Relaxed structures: amorphous Nb0.8Sc0.2O2.3 on 4H-SiC

The learned potential PET-MAD made the insulator by melting and quenching. DFT then relaxed each cell, the stacks only partly.

A periodic stack with two interfaces, and hydrogen caps where the channel is cut (C120H24Nb24O81Sc6Si120), relaxed in r2SCAN:
375
Lattice="9.2284 5.328 0 -9.2284 5.328 0 0 0 47.8398" pbc="T T T"
Si -3.05 5.296 0.023
Si -0.017 5.328 0.023
Si 6.132 5.333 0.003
Si 4.624 7.933 0.024
Si 0.002 10.637 0.018
Si -1.548 7.994 0.077
C -0.009 1.748 0.642
C 3.052 1.769 0.596
C -7.675 4.437 0.589
C -4.609 4.417 0.589
C -1.528 4.409 0.629
C 1.514 4.412 0.591
C 4.588 4.426 0.567
C 7.679 4.44 0.615
C -3.085 7.089 0.639
C 0.006 7.111 0.632
C 3.073 7.086 0.649
C 6.161 7.092 0.648
Si -3.073 1.775 2.519
Si -0.001 1.772 2.515
Si 3.067 1.774 2.498
Si -7.684 4.441 2.498
Si -4.614 4.435 2.5
Si -1.535 4.43 2.514
Si 1.533 4.431 2.498
Si 4.606 4.439 2.49
Si 7.689 4.443 2.518
Si -3.079 7.1 2.522
Si 0.005 7.105 2.518
Si 3.076 7.099 2.516
C -1.538 0.888 3.142
C 1.538 0.888 3.142
C -6.152 3.552 3.142
C -3.076 3.552 3.142
C 0 3.552 3.142
C 3.076 3.552 3.142
C 6.152 3.552 3.142
C -4.614 6.216 3.142
C -1.538 6.216 3.142
C 1.538 6.216 3.142
C 4.614 6.216 3.142
C 0 8.88 3.142
Si -1.538 0.888 5.036
Si 1.538 0.888 5.036
Si -6.152 3.552 5.036
Si -3.076 3.552 5.036
Si 0 3.552 5.036
Si 3.076 3.552 5.036
Si 6.152 3.552 5.036
Si -4.614 6.216 5.036
Si -1.538 6.216 5.036
Si 1.538 6.216 5.036
Si 4.614 6.216 5.036
Si 0 8.88 5.036
C -3.076 1.776 5.666
C 0 1.776 5.666
C 3.076 1.776 5.666
C -7.69 4.44 5.666
C -4.614 4.44 5.666
C -1.538 4.44 5.666
C 1.538 4.44 5.666
C 4.614 4.44 5.666
C 7.69 4.44 5.666
C -3.076 7.104 5.666
C 0 7.104 5.666
C 3.076 7.104 5.666
Si -3.076 1.776 7.554
Si 0 1.776 7.554
Si 3.076 1.776 7.554
Si -7.69 4.44 7.554
Si -4.614 4.44 7.554
Si -1.538 4.44 7.554
Si 1.538 4.44 7.554
Si 4.614 4.44 7.554
Si 7.69 4.44 7.554
Si -3.076 7.104 7.554
Si 0 7.104 7.554
Si 3.076 7.104 7.554
C 0 0 8.178
C -4.614 2.664 8.178
C -1.538 2.664 8.178
C 1.538 2.664 8.178
C 4.614 2.664 8.178
C -6.152 5.328 8.178
C -3.076 5.328 8.178
C 0 5.328 8.178
C 3.076 5.328 8.178
C 6.152 5.328 8.178
C -1.538 7.992 8.178
C 1.538 7.992 8.178
Si 0 0 10.071
Si -4.614 2.664 10.071
Si -1.538 2.664 10.071
Si 1.538 2.664 10.071
Si 4.614 2.664 10.071
Si -6.152 5.328 10.071
Si -3.076 5.328 10.071
Si 0 5.328 10.071
Si 3.076 5.328 10.071
Si 6.152 5.328 10.071
Si -1.538 7.992 10.071
Si 1.538 7.992 10.071
C -3.076 1.776 10.702
C 0 1.776 10.702
C 3.076 1.776 10.702
C -7.69 4.44 10.702
C -4.614 4.44 10.702
C -1.538 4.44 10.702
C 1.538 4.44 10.702
C 4.614 4.44 10.702
C 7.69 4.44 10.702
C -3.076 7.104 10.702
C 0 7.104 10.702
C 3.076 7.104 10.702
H -3.076 1.776 11.772
H 0 1.776 11.772
H 3.076 1.776 11.772
H -7.69 4.44 11.772
H -4.614 4.44 11.772
H -1.538 4.44 11.772
H 1.538 4.44 11.772
H 4.614 4.44 11.772
H 7.69 4.44 11.772
H -3.076 7.104 11.772
H 0 7.104 11.772
H 3.076 7.104 11.772
H -3.076 1.776 15.632
H 0 1.776 15.632
H 3.076 1.776 15.632
H -7.69 4.44 15.632
H -4.614 4.44 15.632
H -1.538 4.44 15.632
H 1.538 4.44 15.632
H 4.614 4.44 15.632
H 7.69 4.44 15.632
H -3.076 7.104 15.632
H 0 7.104 15.632
H 3.076 7.104 15.632
C -3.076 1.776 16.702
C 0 1.776 16.702
C 3.076 1.776 16.702
C -7.69 4.44 16.702
C -4.614 4.44 16.702
C -1.538 4.44 16.702
C 1.538 4.44 16.702
C 4.614 4.44 16.702
C 7.69 4.44 16.702
C -3.076 7.104 16.702
C 0 7.104 16.702
C 3.076 7.104 16.702
Si 0 0 17.333
Si -4.614 2.664 17.333
Si -1.538 2.664 17.333
Si 1.538 2.664 17.333
Si 4.614 2.664 17.333
Si -6.152 5.328 17.333
Si -3.076 5.328 17.333
Si 0 5.328 17.333
Si 3.076 5.328 17.333
Si 6.152 5.328 17.333
Si -1.538 7.992 17.333
Si 1.538 7.992 17.333
C 0 0 19.227
C -4.614 2.664 19.227
C -1.538 2.664 19.227
C 1.538 2.664 19.227
C 4.614 2.664 19.227
C -6.152 5.328 19.227
C -3.076 5.328 19.227
C 0 5.328 19.227
C 3.076 5.328 19.227
C 6.152 5.328 19.227
C -1.538 7.992 19.227
C 1.538 7.992 19.227
Si -3.076 1.776 19.85
Si 0 1.776 19.85
Si 3.076 1.776 19.85
Si -7.69 4.44 19.85
Si -4.614 4.44 19.85
Si -1.538 4.44 19.85
Si 1.538 4.44 19.85
Si 4.614 4.44 19.85
Si 7.69 4.44 19.85
Si -3.076 7.104 19.85
Si 0 7.104 19.85
Si 3.076 7.104 19.85
C -3.076 1.776 21.738
C 0 1.776 21.738
C 3.076 1.776 21.738
C -7.69 4.44 21.738
C -4.614 4.44 21.738
C -1.538 4.44 21.738
C 1.538 4.44 21.738
C 4.614 4.44 21.738
C 7.69 4.44 21.738
C -3.076 7.104 21.738
C 0 7.104 21.738
C 3.076 7.104 21.738
Si -1.538 0.888 22.369
Si 1.538 0.888 22.369
Si -6.152 3.552 22.369
Si -3.076 3.552 22.369
Si 0 3.552 22.369
Si 3.076 3.552 22.369
Si 6.152 3.552 22.369
Si -4.614 6.216 22.369
Si -1.538 6.216 22.369
Si 1.538 6.216 22.369
Si 4.614 6.216 22.369
Si 0 8.88 22.369
C -1.538 0.888 24.262
C 1.538 0.888 24.262
C -6.152 3.552 24.262
C -3.076 3.552 24.262
C 0 3.552 24.262
C 3.076 3.552 24.262
C 6.152 3.552 24.262
C -4.614 6.216 24.262
C -1.538 6.216 24.262
C 1.538 6.216 24.262
C 4.614 6.216 24.262
C 0 8.88 24.262
Si -3.079 1.78 24.901
Si -0.002 1.777 24.901
Si -7.685 4.443 24.908
Si -4.612 4.436 24.902
Si -1.542 4.442 24.893
Si 1.541 4.448 24.9
Si 4.613 4.442 24.884
Si 7.69 4.44 24.888
Si -6.159 7.098 24.889
Si -3.071 7.1 24.878
Si 0.008 7.109 24.89
Si 3.082 7.106 24.903
C -3.076 1.787 26.79
C -0.003 1.787 26.81
C 3.063 1.775 26.788
C -4.604 4.442 26.804
C 4.614 4.44 26.769
C 7.691 4.448 26.783
C -7.676 4.46 26.816
C -1.538 4.454 26.777
C 1.546 4.468 26.815
C -3.063 7.106 26.758
C 0.027 7.13 26.766
C 3.097 7.117 26.791
Si -4.609 7.989 27.323
Si -1.547 2.683 27.439
Si 1.532 2.69 27.381
Si -3.07 5.338 27.404
Si 6.151 5.335 27.379
Si 9.224 5.328 27.398
Si -0.01 5.362 27.383
Si 3.101 5.356 27.43
Si -1.519 7.998 27.371
Si 1.569 8.004 27.443
Si -4.603 2.67 27.459
Si -6.127 5.329 27.451
O 1.513 2.768 29.043
O 6.05 5.342 29.015
O 9.158 5.289 29.043
O -0.127 5.473 29.012
O -4.631 7.805 28.956
O -1.471 7.904 29.004
O -4.591 2.689 29.144
O -1.62 2.75 29.051
O -5.949 5.305 29.121
O -3.099 5.382 29.088
O 3.27 5.403 29.068
O 1.711 8.063 29.055
Nb -1.258 6.427 30.244
Nb 4.729 5.79 30.322
Nb -4.625 6.487 30.303
Sc -2.841 3.405 30.407
Sc 2.928 8.747 30.396
Nb 1.513 2.814 30.898
Nb -0.136 10.453 30.916
O -3.041 7.081 31.098
O 3.115 1.94 31.271
O -1.537 4.728 31.275
O 6.005 6.942 31.301
O 0.18 1.639 31.448
O 4.725 4.357 31.368
O -4.557 4.794 31.443
O 1.395 9.649 31.4
O -0.141 6.886 31.564
O 1.323 4.426 31.724
O 3.573 7.129 31.7
O -1.561 9.672 31.69
Sc 6.132 3.646 32.874
Nb -0.233 5.171 32.871
Nb 4.859 7.094 33.197
O -3.28 3.263 33.376
Nb -4.054 5.44 33.428
O -4.259 7.213 33.415
O -0.389 3.538 33.62
O 5.556 5.49 33.648
O -2.072 5.614 33.74
O -5.788 4.891 34.161
O -1.757 8.361 34.249
O 0.274 6.212 34.328
O 3.877 7.583 34.868
Sc -1.82 3.702 35.039
O -3.749 4.866 35.349
Nb -1.191 7.076 35.422
Nb -5.473 3.891 35.781
O -2.633 2.037 35.974
O -0.184 2.817 36.271
O -1.506 5.213 36.446
O -2.948 7.243 36.439
O -0.067 7.894 36.612
O -7.069 4.109 36.746
Nb -1.229 1.659 37.079
O 8.827 5.254 37.133
Nb -3.156 5.685 37.429
O -4.476 4.273 37.466
Nb 0.652 9.231 37.975
O -4.403 6.827 38.713
O -1.665 2.376 38.787
O -0.937 8.486 38.945
O -2.01 5.627 39.029
O 1.739 7.882 39.14
O -8.271 5.116 39.479
Nb -1.395 7.114 40.053
Nb -4.735 7.233 40.48
Nb -1.174 2.828 40.572
O 0.166 3.897 40.597
O 4.01 3.604 40.88
O -2.821 7.796 40.94
O -6.536 6.537 40.999
Nb 1.926 7.555 40.95
O 0.077 6.88 41.147
O -5.531 3.238 41.195
O -0.569 1.188 41.288
Nb -8.104 5.635 41.333
O 2.753 6.006 41.297
O -4.085 5.719 41.515
O -2.586 3.471 41.663
O 1.231 9.231 41.925
Nb -4.312 4.038 42.249
Sc 3.474 4.565 42.567
O 0.969 1.015 43.543
O 3.602 2.598 43.539
O 1.799 4.69 43.715
O -5.448 5.022 43.676
O 4.915 5.524 43.67
O 2.467 7.354 43.834
O -4.073 2.954 43.882
O -1.662 1.285 44.008
O -0.269 6.558 43.997
O -3.185 6.716 44.028
Nb -5.011 6.705 44.647
Nb 5.852 6.644 44.743
Nb 1.541 6.085 44.819
Nb 0.029 1.465 45.03
Sc -5.942 3.474 45.007
Nb -1.682 6.485 45.152
O 1.309 2.483 46.141
O -6.013 5.333 46.13
O -1.483 2.502 46.177
O -2.886 5.339 46.226
O 2.801 5.427 46.186
O 6.107 5.429 46.217
O -0.088 5.491 46.21
O -4.676 7.791 46.202
O 4.641 7.797 46.22
O -1.57 7.971 46.244
O 1.679 7.972 46.188
O 0.012 10.648 46.184
Si -1.532 2.629 47.81
Si 1.491 2.63 47.791
Si -6.131 5.333 47.787
Si 3.027 5.331 47.801
Si -4.632 7.96 47.833
Si 1.562 7.984 47.818

A periodic stack with two interfaces, and hydrogen caps where the channel is cut (C120H24Nb24O81Sc6Si120), relaxed in r2SCAN:
375
Lattice="9.2284 5.328 0 -9.2284 5.328 0 0 0 51.9839" pbc="T T T"
Si -1.538 2.668 0.015
Si 1.54 2.683 0
Si -0.008 5.3 0.049
Si 3.072 5.297 -0.001
Si -6.137 5.341 0.063
Si 9.199 5.329 0.072
C 0.002 1.778 0.623
C 3.073 1.787 0.619
C -4.625 4.436 0.646
C 4.622 4.436 0.621
C -3.096 7.083 0.602
C -0.015 7.101 0.571
C 3.075 7.096 0.563
C 6.15 7.096 0.596
C -1.545 9.75 0.629
C 1.531 9.762 0.62
C -1.546 4.429 0.656
C 1.537 4.44 0.665
Si 0.001 1.779 2.519
Si 3.079 1.781 2.515
Si -4.614 4.439 2.519
Si -1.542 4.436 2.523
Si 1.54 4.437 2.527
Si 4.618 4.439 2.505
Si -3.081 7.099 2.498
Si -0.003 7.104 2.496
Si 3.076 7.101 2.491
Si 6.151 7.101 2.497
Si -1.542 9.763 2.514
Si 1.537 9.763 2.521
C -1.538 0.888 3.142
C 1.538 0.888 3.142
C -6.152 3.552 3.142
C -3.076 3.552 3.142
C 0 3.552 3.142
C 3.076 3.552 3.142
C 6.152 3.552 3.142
C -4.614 6.216 3.142
C -1.538 6.216 3.142
C 1.538 6.216 3.142
C 4.614 6.216 3.142
C 0 8.88 3.142
Si -1.538 0.888 5.036
Si 1.538 0.888 5.036
Si -6.152 3.552 5.036
Si -3.076 3.552 5.036
Si 0 3.552 5.036
Si 3.076 3.552 5.036
Si 6.152 3.552 5.036
Si -4.614 6.216 5.036
Si -1.538 6.216 5.036
Si 1.538 6.216 5.036
Si 4.614 6.216 5.036
Si 0 8.88 5.036
C -3.076 1.776 5.666
C 0 1.776 5.666
C 3.076 1.776 5.666
C -7.69 4.44 5.666
C -4.614 4.44 5.666
C -1.538 4.44 5.666
C 1.538 4.44 5.666
C 4.614 4.44 5.666
C 7.69 4.44 5.666
C -3.076 7.104 5.666
C 0 7.104 5.666
C 3.076 7.104 5.666
Si -3.076 1.776 7.554
Si 0 1.776 7.554
Si 3.076 1.776 7.554
Si -7.69 4.44 7.554
Si -4.614 4.44 7.554
Si -1.538 4.44 7.554
Si 1.538 4.44 7.554
Si 4.614 4.44 7.554
Si 7.69 4.44 7.554
Si -3.076 7.104 7.554
Si 0 7.104 7.554
Si 3.076 7.104 7.554
C 0 0 8.178
C -4.614 2.664 8.178
C -1.538 2.664 8.178
C 1.538 2.664 8.178
C 4.614 2.664 8.178
C -6.152 5.328 8.178
C -3.076 5.328 8.178
C 0 5.328 8.178
C 3.076 5.328 8.178
C 6.152 5.328 8.178
C -1.538 7.992 8.178
C 1.538 7.992 8.178
Si 0 0 10.071
Si -4.614 2.664 10.071
Si -1.538 2.664 10.071
Si 1.538 2.664 10.071
Si 4.614 2.664 10.071
Si -6.152 5.328 10.071
Si -3.076 5.328 10.071
Si 0 5.328 10.071
Si 3.076 5.328 10.071
Si 6.152 5.328 10.071
Si -1.538 7.992 10.071
Si 1.538 7.992 10.071
C -3.076 1.776 10.702
C 0 1.776 10.702
C 3.076 1.776 10.702
C -7.69 4.44 10.702
C -4.614 4.44 10.702
C -1.538 4.44 10.702
C 1.538 4.44 10.702
C 4.614 4.44 10.702
C 7.69 4.44 10.702
C -3.076 7.104 10.702
C 0 7.104 10.702
C 3.076 7.104 10.702
H -3.076 1.776 11.772
H 0 1.776 11.772
H 3.076 1.776 11.772
H -7.69 4.44 11.772
H -4.614 4.44 11.772
H -1.538 4.44 11.772
H 1.538 4.44 11.772
H 4.614 4.44 11.772
H 7.69 4.44 11.772
H -3.076 7.104 11.772
H 0 7.104 11.772
H 3.076 7.104 11.772
H -3.076 1.776 15.632
H 0 1.776 15.632
H 3.076 1.776 15.632
H -7.69 4.44 15.632
H -4.614 4.44 15.632
H -1.538 4.44 15.632
H 1.538 4.44 15.632
H 4.614 4.44 15.632
H 7.69 4.44 15.632
H -3.076 7.104 15.632
H 0 7.104 15.632
H 3.076 7.104 15.632
C -3.076 1.776 16.702
C 0 1.776 16.702
C 3.076 1.776 16.702
C -7.69 4.44 16.702
C -4.614 4.44 16.702
C -1.538 4.44 16.702
C 1.538 4.44 16.702
C 4.614 4.44 16.702
C 7.69 4.44 16.702
C -3.076 7.104 16.702
C 0 7.104 16.702
C 3.076 7.104 16.702
Si 0 0 17.333
Si -4.614 2.664 17.333
Si -1.538 2.664 17.333
Si 1.538 2.664 17.333
Si 4.614 2.664 17.333
Si -6.152 5.328 17.333
Si -3.076 5.328 17.333
Si 0 5.328 17.333
Si 3.076 5.328 17.333
Si 6.152 5.328 17.333
Si -1.538 7.992 17.333
Si 1.538 7.992 17.333
C 0 0 19.227
C -4.614 2.664 19.227
C -1.538 2.664 19.227
C 1.538 2.664 19.227
C 4.614 2.664 19.227
C -6.152 5.328 19.227
C -3.076 5.328 19.227
C 0 5.328 19.227
C 3.076 5.328 19.227
C 6.152 5.328 19.227
C -1.538 7.992 19.227
C 1.538 7.992 19.227
Si -3.076 1.776 19.85
Si 0 1.776 19.85
Si 3.076 1.776 19.85
Si -7.69 4.44 19.85
Si -4.614 4.44 19.85
Si -1.538 4.44 19.85
Si 1.538 4.44 19.85
Si 4.614 4.44 19.85
Si 7.69 4.44 19.85
Si -3.076 7.104 19.85
Si 0 7.104 19.85
Si 3.076 7.104 19.85
C -3.076 1.776 21.738
C 0 1.776 21.738
C 3.076 1.776 21.738
C -7.69 4.44 21.738
C -4.614 4.44 21.738
C -1.538 4.44 21.738
C 1.538 4.44 21.738
C 4.614 4.44 21.738
C 7.69 4.44 21.738
C -3.076 7.104 21.738
C 0 7.104 21.738
C 3.076 7.104 21.738
Si -1.538 0.888 22.369
Si 1.538 0.888 22.369
Si -6.152 3.552 22.369
Si -3.076 3.552 22.369
Si 0 3.552 22.369
Si 3.076 3.552 22.369
Si 6.152 3.552 22.369
Si -4.614 6.216 22.369
Si -1.538 6.216 22.369
Si 1.538 6.216 22.369
Si 4.614 6.216 22.369
Si 0 8.88 22.369
C -1.538 0.888 24.262
C 1.538 0.888 24.262
C -6.152 3.552 24.262
C -3.076 3.552 24.262
C 0 3.552 24.262
C 3.076 3.552 24.262
C 6.152 3.552 24.262
C -4.614 6.216 24.262
C -1.538 6.216 24.262
C 1.538 6.216 24.262
C 4.614 6.216 24.262
C 0 8.88 24.262
Si -3.079 1.779 24.894
Si 0.009 1.777 24.904
Si -7.695 4.442 24.901
Si -4.604 4.438 24.902
Si -1.539 4.441 24.893
Si 1.541 4.437 24.894
Si 4.616 4.44 24.898
Si 7.69 4.444 24.882
Si -6.149 7.097 24.901
Si -3.077 7.106 24.88
Si 0.002 7.103 24.872
Si 3.074 7.098 24.901
C 0.002 7.102 26.737
C -3.076 1.789 26.777
C 0.027 1.786 26.813
C -7.699 4.447 26.803
C -4.582 4.439 26.8
C 1.552 4.43 26.775
C 4.624 4.442 26.806
C -1.53 4.45 26.783
C 7.689 4.454 26.756
C -6.134 7.08 26.811
C -3.07 7.12 26.768
C 3.07 7.092 26.806
Si -1.515 8.005 27.324
Si -4.614 2.663 27.424
Si -1.528 2.68 27.372
Si 1.578 2.673 27.439
Si -6.131 5.288 27.428
Si 0.013 5.328 27.403
Si 3.074 5.3 27.425
Si 6.17 5.349 27.422
Si 9.204 5.337 27.425
Si -3.041 5.351 27.418
Si -4.607 7.992 27.381
Si 1.513 7.987 27.374
O -1.506 2.639 29.002
O -6.077 5.066 29.049
O 0.083 5.385 28.997
O -1.514 8.027 28.976
O 1.431 7.987 29.035
O 1.797 2.738 29.075
O 3.096 5.205 29.103
O 9.012 5.315 29.069
O 6.18 5.463 29.05
O -2.98 5.573 29.056
O 4.473 7.944 29.071
O -4.594 7.987 29.087
Nb -3.222 7.124 30.182
Sc 4.698 6.115 30.328
Sc 1.3 6.158 30.295
Nb -1.374 1.363 30.407
Nb -6.185 3.587 30.352
Nb -0.368 8.873 30.461
Nb 2.846 3.433 30.556
O 3.031 7.13 31.03
O 1.431 9.53 31.01
O 6.26 6.789 31.344
O 0.036 7.322 31.3
O -2.3 8.399 31.279
O 1.68 4.488 31.355
O 4.502 4.289 31.459
O 8.353 5.051 31.488
O -4.176 6.484 31.509
O -0.326 2.165 31.645
O 2.704 1.991 31.737
O -5.348 4.252 31.933
Nb -5.978 5.82 32.776
Nb 5.947 3.986 33.068
Sc -0.319 0.869 33.217
O -7.637 5.577 33.498
O 7.324 4.963 33.736
O -2.935 7.643 33.781
O -4.949 6.111 34.278
O 4.854 4.475 34.52
O -0.879 2.299 34.568
Nb -3.428 6.552 35.397
O -2.624 4.828 35.478
Nb -2.149 2.868 35.728
O 5.86 6.837 35.734
O -2.696 8.409 36.2
Nb 5.678 4.72 36.355
O -4.477 6.601 36.832
O 4.326 4.15 37.348
O -1.451 2.662 37.406
O 6.633 5.614 37.956
Sc -4.874 7.68 38.545
O 2.465 1.876 38.934
Nb -2.075 1.674 39.089
O -3.038 3.272 39.444
O -3.782 6.311 39.513
O -0.348 1.606 39.84
O -1.091 5.395 39.87
O 4.584 3.533 40.221
Nb -2.717 5.021 40.257
Nb 1.479 1.84 40.45
O 6.371 6.324 40.761
O 1.965 3.406 41.315
O -7.002 5.839 41.447
Nb 3.853 3.928 41.793
O 3.773 5.788 41.849
O -2.844 4.917 42.216
Nb 5.674 6.135 42.478
O 5.475 4.305 42.861
O 3.799 2.295 43.052
O 0.86 1.563 43.285
O -5.391 4.694 43.331
Nb -6.433 6.166 43.43
O -4.061 2.366 43.464
O 7.363 6.152 43.455
Nb -3.413 4.157 43.831
Nb -0.583 1.798 44.418
O -1.744 3.349 44.398
O -3.695 5.274 45.262
O -6.51 6.22 45.421
O 0.792 2.922 45.683
O -0.194 0.61 45.816
Nb 1.275 1.577 46.759
Sc -4.715 6.142 46.789
O 2.923 2.006 47.821
O -7.727 4.842 47.792
O -3.303 7.234 47.758
O -4.667 4.528 47.915
O 7.437 4.397 48.074
O 0.003 1.937 48.247
O -3.025 2.098 48.154
O 4.599 4.233 48.21
O 1.491 4.313 48.174
O -1.608 4.357 48.224
Nb -2.96 8.611 48.906
Nb -3.438 3.706 48.982
Sc 7.505 6.206 48.959
Nb 3.09 3.684 49.059
Nb -0.108 3.804 49.065
Nb -7.685 4.537 49.527
O -1.468 2.666 50.34
O 4.555 2.747 50.309
O -4.541 2.807 50.331
O 1.561 2.788 50.343
O 6.273 5.235 50.32
O -1.757 7.986 50.32
O 1.516 8.119 50.284
O 0.002 0.007 50.358
O -3.105 5.121 50.362
O -0.031 5.143 50.412
O 3.058 5.113 50.361
O -6.238 5.363 50.375
Si 6.155 5.312 51.944
Si -1.581 7.975 51.942
Si -4.607 2.677 51.951
Si 4.61 2.666 51.965
Si -3.081 5.295 51.966
Si 1.53 7.973 51.958
